Relaxed surfaces of InSe (I4/mmm)

Miller indices refer to the conventional cell with roughly a = 4.2 Å, c = 11.5 Å. A slab's termination, or an adsorbate's site, needn't be the most stable one. Unless it was free, the lattice is the bulk crystal's, which may come from another functional.

A (110) slab (10 In and 10 Se atoms), relaxed in r2SCAN with the first 4 atoms held:
20
Lattice="5.9011 0 0 -2.9506 5.7517 0 0 0 26.1422" pbc="T T F"
In 0 1.412 13.071
Se 2.951 1.693 13.071
Se 0 4.059 13.071
In 2.951 4.34 13.071
Se 2.951 1.714 7.14
Se 0 4.038 7.14
In 0 1.427 7.369
In 2.951 4.325 7.369
In 2.951 1.41 10.008
In 0 4.341 10.008
Se 0 1.688 10.141
Se 2.951 4.064 10.141
Se 0 1.688 16.001
Se 2.951 4.064 16.001
In 2.951 1.41 16.134
In 0 4.341 16.134
In 0 1.427 18.773
In 2.951 4.325 18.773
Se 2.951 1.714 19.002
Se 0 4.038 19.002

A (211) slab (14 In and 14 Se atoms), relaxed in r2SCAN with the first 10 atoms held:
28
Lattice="6.4643 0 0 2.4241 8.4104 0 0 0 26.6919" pbc="T T F"
In 7.632 5.737 11.278
In 3.681 6.944 11.73
Se 6.035 8.075 12.154
Se 6.624 1.112 12.696
In 2.514 2.243 13.12
In 5.027 3.45 13.572
Se 7.382 4.581 13.996
Se 3.931 6.029 14.538
In 6.285 7.16 14.962
In 8.798 8.367 15.414
Se 6.82 3.107 6.993
In 2.434 4.504 7.932
In 5.237 4.988 8.154
Se 7.326 6.589 8.383
Se 4.065 8.004 8.967
In 6.548 1.702 9.298
In 3.861 0.83 9.686
Se 2.187 3.087 10.305
Se 5.254 4.615 10.878
Se 2.288 1.078 15.814
Se 5.355 2.606 16.387
In 3.681 4.863 17.006
In 7.458 3.991 17.393
Se 5.901 6.1 17.725
Se 2.64 7.515 18.308
In 2.305 0.706 18.538
In 5.108 1.189 18.76
Se 7.186 2.586 19.699

A (101) slab (8 In and 8 Se atoms), relaxed in r2SCAN with the first 6 atoms held:
16
Lattice="4.1727 0 0 -2.0864 6.1184 0 0 0 28.8758" pbc="T T F"
In 2.086 1.945 11.995
In 2.086 4.6 12.958
Se 0 0.97 13.861
Se 0 4.153 15.015
In 2.086 0.522 15.918
In 2.086 3.177 16.881
Se 2.086 1.23 6.845
In 0 0.186 8.242
In 2.086 3.445 8.376
Se 0 2.4 9.797
Se 0 5.592 11.098
Se 2.086 5.649 17.778
Se 0 2.722 19.079
In 2.086 1.677 20.5
In 0 4.936 20.634
Se 2.086 3.892 22.03

A (103) slab (12 In and 12 Se atoms), relaxed in r2SCAN with the first 10 atoms held:
24
Lattice="4.1727 0 0 -2.0864 8.5005 0 0 0 30.5365" pbc="T T F"
In 0 5.667 12.073
In 0 0.683 12.817
Se 2.086 4.321 13.692
Se 0 7.457 14.022
In 0 2.594 14.896
In 2.086 6.111 15.64
Se 2.086 1.248 16.515
Se 0 4.385 16.845
In 2.086 8.022 17.72
In 2.086 3.039 18.464
Se 0 2.368 7.766
Se 2.086 5.207 8
In 0 6.743 8.401
In 2.086 0.962 8.61
In 0 3.637 10.117
Se 2.086 7.311 10.947
Se 2.086 2.003 11.067
Se 0 6.703 19.47
Se 0 1.395 19.59
In 2.086 5.069 20.419
In 0 7.743 21.926
In 2.086 1.963 22.135
Se 0 3.498 22.536
Se 2.086 6.337 22.77
